Orthorhombic HfIr6Sn from first principles

HfIr6Sn was modelled from HfRh6Sn (P4/mmm; itself a constructed crystal) by replacing Rh by Ir, then rearranging the Sn and Hf atoms into a pattern of space group Cmmm.

How was it computed?
r2SCAN: meta-GGA DFT (VASP), gave the structure
PBEsol: plane-wave DFT (GPAW), relaxed for itself
PET-MAD-S 1.6: machine-learned potential, relaxed for itself

Computing times, on virtual CPUs of a shared Intel Xeon server
Method | k-points | One run
r2SCAN (VASP) | 5×4×5 | not given
PBEsol (GPAW) | 5×4×5 | 7.8 min on 8 CPUs
PET-MAD-S 1.6 | n/a | under 1 s on 1 CPU
One run is the wall time to compute the 24-atom cell from scratch, at fixed geometry with those k-points, plus any analysis of its bands, orbitals and charges, which differs between methods.

The density of states is a broadened average over interpolated bands, and can be 20% or more from the value at the Fermi level itself. The k-mesh alone can make changes of about 3% in the density of states, so its trend here is hardly resolved.

Where are the atoms?
data_HfIr6Sn
_symmetry_space_group_name_H-M 'Cmmm'
_symmetry_Int_Tables_number 65
_cell_length_a 5.593
_cell_length_b 16.777
_cell_length_c 7.894
_cell_angle_alpha 90
_cell_angle_beta 90
_cell_angle_gamma 90
loop_
_atom_site_label
_atom_site_fract_x
_atom_site_fract_y
_atom_site_fract_z
Ir1 0 0.1672 0
Ir2 0 0.5 0
Ir3 0 0.1667 0.5
Ir4 0 0.5 0.5
Ir5 0.25 0.25 0.2489
Ir6 0.2496 0.0831 0.249
Sn1 0 0.3363 0.5
Hf1 0 0 0.5
Hf2 0 0.3307 0
Sn2 0 0 0

What is known of its stability?
At 0 K, PET-MAD-S 1.6 finds no imaginary vibration in a supercell of 48 atoms. In r2SCAN another ordering, of space group Cmmm, lies 25 meV/atom lower.

What does the calculation predict?
Formation energy (eV/atom): r2SCAN gives −0.430, PBEsol gives −0.365, PET-MAD-S 1.6 gives −0.418
Volume per atom (Å³): r2SCAN gives 15.43, PBEsol gives 15.18, PET-MAD-S 1.6 gives 15.39
Bulk modulus (GPa): PET-MAD-S 1.6 gives 254
Density of states within 0.4 eV of E_F (states/eV per atom): r2SCAN gives 0.74, PBEsol gives 0.78

It has no band gap in r2SCAN, and the states at the Fermi level are mainly Ir d.